Relaxed structures: amorphous Ge21Te70Se9

A learned potential made each cell by melting and quenching, and DFT then relaxed it at 0 K.

A cell of the glass, with its volume free (21 Ge, 9 Se and 70 Te atoms), relaxed in r2SCAN+rVV10:
100
Lattice="15.078 0 0 0 15.078 0 0 0 15.078" pbc="T T T"
Te 13.426 6.961 0.101
Ge 4.524 8.006 0.186
Te 0.414 3.964 0.464
Te 1.404 12.889 0.51
Te 7.042 1.721 0.572
Te 13.03 2.74 0.684
Te 9.532 4.961 0.764
Te 9.375 9.087 0.809
Te 3.231 5.99 1.189
Te 9.693 0.583 1.344
Ge 12.057 5.079 1.369
Te 12.811 10.908 1.489
Ge 5.112 11.601 1.455
Se 7.302 12.677 1.736
Te 4.366 0.772 1.796
Te 5.906 8.696 2.272
Te 0.36 7.761 2.48
Te 6.731 3.985 2.555
Te 1.647 0.774 2.864
Te 1.342 3.498 3.07
Te 11.666 14.1 3.18
Ge 13.445 9.224 3.392
Te 2.064 11.204 3.387
Ge 4.234 6.985 3.524
Te 9.566 2.628 3.848
Te 12.508 5.219 3.897
Te 4.408 12.467 3.875
Te 14.2 13.349 4.1
Te 11.403 7.728 4.25
Te 2.171 8.615 4.529
Te 5.373 2.706 4.592
Se 7.961 9.924 4.8
Ge 11.13 0.789 5.026
Te 10.373 10.812 5.018
Ge 7.628 1.636 5.335
Te 7.681 14.146 5.28
Te 13.794 10.898 5.43
Se 8.181 5.952 5.54
Te 13.428 1.668 5.918
Ge 4.805 5.954 6.004
Te 1.806 3.362 6.293
Ge 7.795 8.184 6.426
Te 1.651 14.536 6.601
Te 2.178 6.087 6.65
Te 5.211 8.531 6.719
Te 9.942 14.488 6.982
Te 13.465 7.92 7.229
Te 12.001 3.675 7.423
Se 8.589 2.365 7.471
Ge 7.909 4.686 7.566
Te 1.97 10.629 7.715
Te 10.085 11.286 7.711
Te 4.032 0.224 7.823
Te 5.546 12.454 7.951
Te 9.651 8.577 8.333
Te 13.899 5.343 8.389
Ge 0.992 12.932 8.59
Te 12.474 0.07 8.794
Te 2.904 2.752 8.83
Te 5.671 4.946 8.841
Te 13.475 12.525 8.789
Se 9.498 5.56 9.114
Te 0.396 1.636 9.493
Te 14.769 8.895 9.492
Ge 3.75 11.299 9.542
Te 6.304 1.252 9.846
Te 6.933 9.203 9.942
Te 6.92 13.62 10.059
Ge 10.139 2.875 10.202
Te 10.336 0.012 10.767
Ge 7.568 5.803 10.773
Te 2.358 13.102 10.83
Se 4.521 9.577 10.966
Te 12.877 7.665 11.179
Te 4.007 1.399 11.601
Te 10.479 11.356 11.582
Te 3.244 5.578 12.012
Te 8.12 3.225 12.077
Te 12.015 3.689 12.081
Te 0.493 4.968 12.127
Ge 8.236 10.065 12.099
Te 0.561 2.232 12.18
Se 9.941 6.899 12.373
Te 13.596 14.185 12.547
Ge 12.316 9.755 12.639
Te 14.559 11.092 12.761
Te 1.019 8.666 13.107
Ge 11.431 0.654 13.158
Se 6.582 11.356 13.238
Ge 9.947 4.657 13.287
Te 4.232 3.443 13.456
Te 6.205 6.82 13.574
Se 6.79 14.945 13.573
Ge 8.403 8.202 13.666
Te 3.053 10.057 14.524
Ge 7.731 13.008 14.526
Te 10.309 13.471 14.551
Te 3.879 13.952 14.794
Ge 11.816 9.084 14.997
Te 14.717 14.92 15.044

A cell of the glass, with its volume free (21 Ge, 9 Se and 70 Te atoms), relaxed in r2SCAN+rVV10:
100
Lattice="15.1212 0 0 0 15.1212 0 0 0 15.1212" pbc="T T T"
Te 7.071 7.831 0.005
Te 3.607 14.456 0.225
Te 3.595 10.006 0.313
Te 11.115 10.216 0.548
Te 12.609 5.487 0.85
Te 10.114 14.773 0.757
Te 1.255 0.495 1.147
Ge 8.025 1.383 1.292
Te 14.822 9.39 1.386
Te 8.199 5.66 1.521
Ge 5.3 8.571 1.697
Ge 5.831 4.607 1.863
Te 1.965 3.122 1.97
Te 13.308 1.84 2.098
Ge 12.879 11.539 2.14
Te 11.126 7.437 2.398
Te 4.013 6.387 2.565
Ge 4.203 13.566 2.606
Te 9.575 3.131 2.871
Te 3.001 11.232 2.853
Te 10.824 13.384 3.105
Te 6.724 13.713 3.182
Te 6.086 10.42 3.375
Te 8.834 9.863 3.533
Ge 15.026 3.24 3.593
Te 14.681 5.891 3.668
Ge 12.762 15.078 3.854
Te 5.577 3.218 4.086
Se 14.758 13.779 4.09
Te 3.189 0.122 4.31
Se 12.747 10.262 4.321
Ge 8.03 3.692 4.874
Te 11.106 6.198 4.944
Ge 5.812 0.437 5.06
Ge 5.274 7.335 5.177
Te 2.721 8.418 5.417
Ge 13.958 11.953 5.426
Te 9.354 0.131 5.591
Te 8.479 6.138 5.724
Ge 0.979 6.463 5.837
Te 11.993 1.329 5.937
Te 14.967 2.331 6.001
Te 9.016 10.102 6.349
Se 1.002 11.482 6.364
Te 2.34 4.377 6.75
Te 6.69 13.425 6.915
Te 8.377 2.273 7.023
Te 14.207 7.866 7.136
Te 4.74 11.506 7.112
Se 12.446 12.578 7.116
Te 2.676 14.254 7.226
Te 4.818 5.62 7.271
Te 6.621 9.283 7.363
Te 4.219 1.413 7.531
Te 12.494 4.42 7.934
Ge 0.611 9.778 7.999
Te 13.768 14.469 8.236
Te 2.941 8.587 8.395
Te 6.075 14.887 9.241
Te 9.921 13.436 9.322
Te 11.295 6.446 9.388
Te 10.886 10.794 9.5
Te 15.114 2.076 9.809
Ge 0.141 13.015 9.888
Te 0.6 5.675 10.031
Se 14.683 10.655 9.955
Te 2.672 13.544 10.028
Te 12.375 2.735 10.244
Te 7.102 6.334 10.253
Te 3.107 2.045 10.649
Se 8.99 3.054 10.559
Te 7.235 12.446 10.675
Te 3.114 4.821 11.008
Ge 9.403 5.405 10.965
Te 2.539 9.32 11.467
Te 6.963 8.886 11.594
Te 9.703 9.753 11.703
Te 10.57 14.539 11.747
Ge 12.837 5.367 11.864
Ge 0.755 7.427 11.979
Ge 14.952 0.789 12.13
Se 14.521 13.55 12.127
Se 6.492 0.73 12.43
Ge 8.121 14.074 12.538
Ge 7.846 2.668 12.641
Te 13.371 8.039 12.604
Te 6.037 4.543 12.957
Te 5.701 11.599 12.977
Te 4.387 7.94 13.076
Te 2.101 1.49 13.211
Te 12.793 1.719 13.282
Te 10.475 5.739 13.299
Te 14.477 3.989 13.728
Te 12.484 11.823 13.898
Te 1.492 6.279 14.243
Te 0.096 10.917 14.291
Se 9.383 2.292 14.402
Te 7.675 12.733 14.699
Ge 14.255 7.293 15.007
Te 5.022 3.006 15.094

A cell of the glass, with its volume free (21 Ge, 9 Se and 70 Te atoms), relaxed in r2SCAN+rVV10:
100
Lattice="15.0994 0 0 0 15.0994 0 0 0 15.0994" pbc="T T T"
Se 13.657 1.409 0.085
Te 7.395 14.995 0.276
Te 10.17 12.732 0.363
Te 10.293 7.291 0.735
Te 1.11 6.961 0.887
Se 5.067 5.159 1.019
Te 4.252 11.997 1.299
Te 12.426 8.876 1.373
Ge 2.745 4.898 1.605
Ge 4.051 9.4 1.659
Ge 15.075 2.456 1.985
Te 13.451 4.839 1.955
Te 12.988 14.507 2.323
Te 6.471 8.768 2.423
Te 0.698 14.436 2.378
Te 3.703 0.683 2.631
Te 8.075 1.056 2.665
Ge 5.979 6.249 2.922
Te 9.831 12.07 3.096
Te 6.35 12.325 3.14
Te 0.205 10.218 3.41
Te 8.233 5.033 3.528
Te 2.478 8.586 3.63
Ge 6.024 14.878 3.695
Te 12.514 12.196 3.933
Te 11.318 3.105 3.957
Te 1.633 4.288 4.007
Te 13.539 1.577 4.316
Te 9.635 8.703 4.286
Ge 3.203 2.25 4.725
Te 4.519 5.878 5.035
Te 3.118 12.642 5.219
Ge 8.581 6.674 5.538
Te 5.562 2.857 5.665
Te 13.366 5.889 5.712
Te 0.62 11.665 5.775
Te 8.787 10.576 6.079
Se 1.748 1.104 6.239
Te 12.87 9.803 6.237
Te 5.878 0.094 6.251
Te 9.964 2.043 6.258
Te 4.525 10.582 6.411
Te 10.707 14.522 6.39
Te 14.906 3.688 6.504
Te 6.286 7.32 6.647
Te 10.205 5.703 7.415
Te 13.408 14.462 7.372
Ge 13.92 7.707 7.481
Te 1.397 7.779 7.589
Te 10.952 10.791 7.931
Se 3.224 4.417 8.135
Te 1.347 13.783 8.468
Ge 2.702 1.187 8.578
Te 7.539 12.725 8.811
Se 6.832 4.145 8.875
Te 4.986 11.54 8.926
Ge 0.961 4.967 9.105
Ge 8.52 5.766 9.41
Te 8.611 1.284 9.483
Te 12.375 3.063 9.519
Te 7.619 8.232 9.465
Ge 12.701 0.488 9.608
Se 0.712 2.322 9.618
Ge 4.819 5.093 9.752
Te 1.72 9.581 9.829
Te 12.973 7.327 9.868
Te 4.937 7.724 10.024
Te 13.214 11.536 10.346
Te 10.424 14.463 10.357
Ge 0.256 13.073 10.687
Te 4.974 0.046 10.78
Ge 14.419 9.26 10.83
Ge 10.217 2.797 10.949
Te 8.112 11.942 11.443
Te 9.545 5.186 11.748
Te 1.931 6.121 11.696
Te 14.04 15.023 11.907
Ge 0.848 2.043 12.06
Te 4.193 4.185 12.126
Te 1.93 11.703 12.131
Te 6.593 2.46 12.293
Te 2.964 0.171 12.576
Se 10.909 9.621 12.615
Te 5.926 13.254 12.636
Te 13.638 4.539 12.822
Te 10.411 1.262 13.055
Se 14.623 8.739 13.161
Te 5.647 9.61 13.217
Te 7.312 7.385 13.277
Ge 0.782 5.261 13.924
Ge 12.771 9.875 14.107
Ge 9.205 8.938 14.162
Te 3.322 8.387 14.447
Te 5.433 1.762 14.631
Te 7.827 11.134 14.744
Te 13.252 12.412 14.656
Te 1.021 12.739 14.687
Te 10.043 3.343 14.881
Se 1.959 3.391 14.944
Ge 12.619 3.534 15.034

A cell of the glass, with its volume free (21 Ge, 9 Se and 70 Te atoms), relaxed in r2SCAN+rVV10:
100
Lattice="15.1755 0 0 0 15.1755 0 0 0 15.1755" pbc="T T T"
Te 11.449 3.32 0.16
Te 4.093 4.98 0.454
Te 10.252 12.209 0.575
Te 3.503 14.147 0.728
Se 12.484 7.224 0.843
Ge 4.185 11.578 0.828
Te 7.724 0.801 0.871
Te 14.783 13.549 0.961
Te 3.34 2.173 1.441
Te 0.193 5.069 1.821
Ge 11.54 5.276 1.889
Ge 5.95 14.34 1.861
Te 6.571 11.761 2.022
Se 9.192 5.621 2.235
Te 10.8 14.346 2.332
Te 2.428 10.364 2.437
Te 0.631 2.348 2.487
Ge 2.572 5.859 2.492
Te 12.388 10.432 2.455
Ge 12.956 12.974 2.748
Se 5.736 7.86 2.83
Te 12.629 1.986 3.138
Te 1.446 14.145 3.141
Ge 3.402 8.081 3.248
Te 6.367 3.704 4.004
Te 14.475 9.344 3.961
Te 9.009 2.692 4.09
Te 5.496 0.376 4.155
Te 12.38 4.597 4.262
Te 9.157 7.026 4.404
Ge 6.645 6.292 4.478
Te 3.3 4.392 4.557
Te 4.725 11.521 4.696
Te 14.325 13.619 4.932
Te 8.048 0.276 5.213
Ge 13.179 0.793 5.434
Te 8.395 10.17 5.43
Se 2.427 8.179 5.462
Te 12.677 7.84 5.613
Te 10.607 11.548 6.239
Ge 3.599 6.297 6.358
Te 14.547 6.057 6.548
Te 6.718 12.19 6.506
Se 5.876 7 6.614
Te 2.627 13.841 6.645
Te 15.015 2.167 6.75
Te 2.627 11.076 6.799
Te 11.183 0.152 6.978
Te 4.36 1.671 7.052
Te 10.982 3.107 7.431
Te 14.845 10.775 7.455
Te 11.409 6.078 8.125
Te 11.725 10.283 8.437
Te 0.511 14.502 8.44
Te 2.332 5.507 8.516
Te 0.635 7.717 8.493
Te 7.763 3.267 8.568
Ge 13.206 2.534 8.676
Te 5.292 14.764 8.673
Te 5.034 3.654 8.839
Te 8.914 7.124 8.809
Te 4.79 9.036 9.12
Ge 7.341 0.932 9.67
Te 9.456 14.67 9.745
Te 0.341 12.039 9.827
Te 13.208 0.328 10.217
Te 2.116 1.366 10.482
Te 13.969 4.249 10.455
Te 5.682 6.753 10.476
Te 10.166 10.929 10.64
Te 2.447 9.191 10.89
Ge 10.742 1.615 11.043
Ge 9.562 8.398 10.996
Te 6.363 12.528 10.995
Ge 14.918 1.976 11.449
Ge 13.515 9.552 11.678
Se 9.529 4.371 11.762
Te 11.808 7.31 11.955
Ge 3.567 7.121 12.096
Te 3.859 13.021 12.057
Te 6.559 1.391 12.192
Te 3.372 3.235 12.254
Ge 7.098 4.254 12.301
Te 1.412 5.631 12.36
Te 7.573 8.182 12.71
Te 0.08 13.815 12.675
Te 0.368 8.28 13.034
Te 7.922 12.636 13.281
Se 10.632 0.695 13.368
Ge 8.347 0.045 13.607
Te 3.709 10.708 13.567
Te 14.919 1.114 13.944
Te 12.57 12.873 13.856
Se 13.423 10.469 13.962
Ge 9.733 4.852 14.074
Ge 10.722 7.166 14.396
Te 4.505 7.65 14.473
Ge 1.89 3.51 14.567
Se 7.512 4.475 14.739
Te 9.15 9.142 14.886

A cell of the glass, with its volume free (21 Ge, 9 Se and 70 Te atoms), relaxed in r2SCAN+rVV10:
100
Lattice="15.3796 0 0 0 15.3796 0 0 0 15.3796" pbc="T T T"
Te 7.445 5.195 0.081
Te 9.58 8.04 0.075
Te 11.481 14.682 0.135
Te 9.137 11.062 0.287
Te 4.978 12.075 0.266
Se 13.939 7.223 0.409
Ge 12.099 8.747 0.482
Te 0.938 10.426 0.474
Te 10.832 3.438 0.832
Te 3.84 8.386 0.873
Te 14.776 1.846 1.012
Te 9.031 13.658 1.235
Te 13.46 13.118 1.286
Ge 12.284 1.495 1.675
Se 1.155 5.393 1.731
Ge 8.42 2.598 1.813
Te 4.765 0.657 2.326
Ge 4.53 10.454 2.303
Te 4.927 4.865 2.539
Te 2.998 2.678 2.602
Ge 3.026 6.622 2.595
Ge 14.77 6.77 2.603
Te 12.074 9.908 2.821
Ge 6.629 7.28 3.603
Te 9.399 0.557 3.722
Se 0.36 8.654 3.726
Te 6.699 10.017 3.654
Te 2.609 11.552 3.739
Te 9.204 6.397 3.848
Te 15.335 1.28 4.033
Te 12.927 5.565 3.97
Ge 11.42 7.735 4.181
Te 12.382 0.977 4.273
Te 6.478 13.059 4.689
Se 7.19 3.602 4.773
Te 2.269 7.437 4.936
Te 5.728 0.372 4.989
Te 0.101 3.651 5.429
Ge 8.805 2.118 5.719
Ge 4.129 12.471 5.655
Se 5.762 6.962 5.93
Te 10.197 12.009 5.85
Te 12.841 12.793 5.886
Te 2.753 3.494 6.291
Se 12.143 8.305 6.412
Te 3.119 14.768 6.376
Te 10.897 3.524 6.488
Ge 7.014 5.087 6.611
Se 8.326 8.8 6.599
Te 0.616 13.422 6.965
Ge 10.431 9.789 7.149
Te 12.48 15.233 7.127
Te 0.967 10.696 7.186
Te 7.748 0.639 7.593
Te 15.216 7.118 7.785
Te 4.183 10.962 7.841
Te 9.389 5.363 7.89
Te 5.631 3.816 8.392
Te 13.774 4.78 8.736
Se 3.59 7.479 8.742
Ge 7.776 9.404 8.834
Te 1.869 3.518 8.892
Te 6.592 11.675 9.076
Ge 1.695 6.11 9.234
Te 9.969 1.25 9.257
Te 12.612 13.141 9.621
Ge 5.177 6.027 9.717
Te 10.187 9.817 9.769
Te 0.745 10.44 9.94
Te 13.386 10.458 9.965
Te 12.991 2.089 10.093
Te 7.371 7.291 10.322
Te 0.968 0.177 10.354
Te 12.133 6.259 10.384
Te 8.908 3.445 10.502
Te 2.689 13.378 10.547
Te 4.667 1.825 11.248
Te 5.248 14.498 11.19
Ge 1.86 5.897 11.709
Te 4.378 5.29 12.086
Te 11.665 13.903 12.117
Te 8.919 13.618 12.178
Ge 2.249 1.55 12.262
Ge 12.524 2.991 12.469
Te 3.393 9.484 12.484
Te 0.694 3.702 12.632
Te 13.28 5.548 12.793
Se 15.03 12.981 12.775
Te 8.298 11.086 12.973
Te 9.971 2.698 13.095
Te 1.165 7.948 13.178
Ge 1.988 13.262 13.164
Te 13.94 1.186 13.713
Te 12.56 10.089 13.675
Te 9.7 5.733 13.757
Te 6.302 3.124 14.051
Ge 2.881 11.288 14.334
Te 2.607 0.062 14.396
Ge 14.365 11.685 14.647
Te 7.688 0.88 15.151

A cell of the glass, with its volume free (21 Ge, 9 Se and 70 Te atoms), relaxed in r2SCAN+rVV10:
100
Lattice="15.0684 0 0 0 15.0684 0 0 0 15.0684" pbc="T T T"
Te 6.313 1.377 0.231
Te 12.295 9.138 0.343
Se 10.062 14.897 1.019
Ge 5.287 11.203 1.103
Ge 7.737 14.455 1.11
Se 6.816 8.981 1.34
Te 2.359 2.071 1.362
Te 0.349 4.147 1.624
Te 4.971 5.149 1.576
Te 0.934 11.064 1.593
Te 4.057 14.377 1.552
Te 10.477 2.379 1.694
Te 12.13 5.486 1.749
Te 9.855 7.054 2.049
Te 14.849 14.524 2.439
Te 1.356 7.261 2.695
Ge 5.415 7.45 2.701
Ge 11.287 9.136 2.841
Te 9.832 11.352 3.122
Te 3.393 9.066 3.245
Te 8.42 3.101 3.303
Te 7.516 14.176 3.712
Te 3.133 13.09 3.945
Te 3.14 4.838 4.079
Te 14.128 3.036 4.22
Te 13.453 12.998 4.24
Te 1.056 1.079 4.3
Te 13.06 8.362 4.631
Te 6.947 7.046 4.726
Se 6.146 10.496 4.803
Te 11.361 14.774 4.781
Ge 5.565 12.842 4.854
Te 5.001 3.109 5.298
Ge 8.509 10.746 5.282
Te 11.872 5.876 5.449
Te 8.779 1.703 5.703
Te 0.658 10.191 5.728
Te 0.858 5.052 6.271
Te 12.924 1.352 6.418
Te 9.518 8.648 6.407
Te 4.691 7.26 6.541
Te 3.061 11.123 6.785
Se 8.657 12.547 6.843
Te 10.776 3.099 7.035
Se 12.085 11.748 7.152
Ge 5.338 4.824 7.256
Te 5.763 13.835 7.314
Te 3.377 0.202 7.385
Te 7.963 5.008 7.625
Te 13.44 5.405 7.724
Ge 14.291 11.16 7.716
Te 1.928 7.12 7.936
Se 14.973 13.416 8.147
Ge 2.233 13.128 8.287
Ge 11.243 9.77 8.408
Te 7.218 9.219 8.5
Ge 9.11 11.117 8.806
Te 3.902 3.691 9.142
Te 0.54 1.962 9.309
Ge 8.213 6.878 9.416
Te 14.447 9.288 9.495
Te 9.244 14.948 9.545
Te 10.825 6.802 9.688
Ge 2.375 5.622 10.047
Te 11.902 14.967 10.107
Te 15.063 4.495 10.678
Se 5.844 9.956 10.716
Te 2.878 12.249 10.696
Te 8.129 12.671 10.708
Te 11.166 3.91 10.914
Te 12.442 10.474 11.132
Te 6.747 5.895 11.249
Te 4.835 14.988 11.183
Te 6.219 2.334 11.37
Te 0.513 0.769 11.792
Te 2.907 7.523 11.871
Te 0.451 12.913 11.967
Ge 5.48 8.063 12.124
Ge 11.441 8.044 12.164
Te 11.701 1.43 12.406
Te 13.947 6.833 12.558
Ge 2.973 0.605 12.854
Se 0.192 10.135 13.037
Te 10.632 12.448 13.011
Se 8.746 9.107 13.122
Te 8.126 1.473 13.189
Te 10.207 4.91 13.276
Te 4.147 10.599 13.779
Te 3.373 2.945 13.938
Ge 12.607 5.226 14.206
Ge 6.943 7.941 14.184
Te 12.973 13.312 14.354
Te 2.116 13.753 14.468
Te 13.811 2.931 14.622
Te 7.197 12.414 14.605
Ge 1.923 9.637 14.702
Te 7.173 5.417 14.798
Ge 9.544 10.733 14.894
Te 2.018 7.052 15.04
Ge 14.024 11.015 14.956
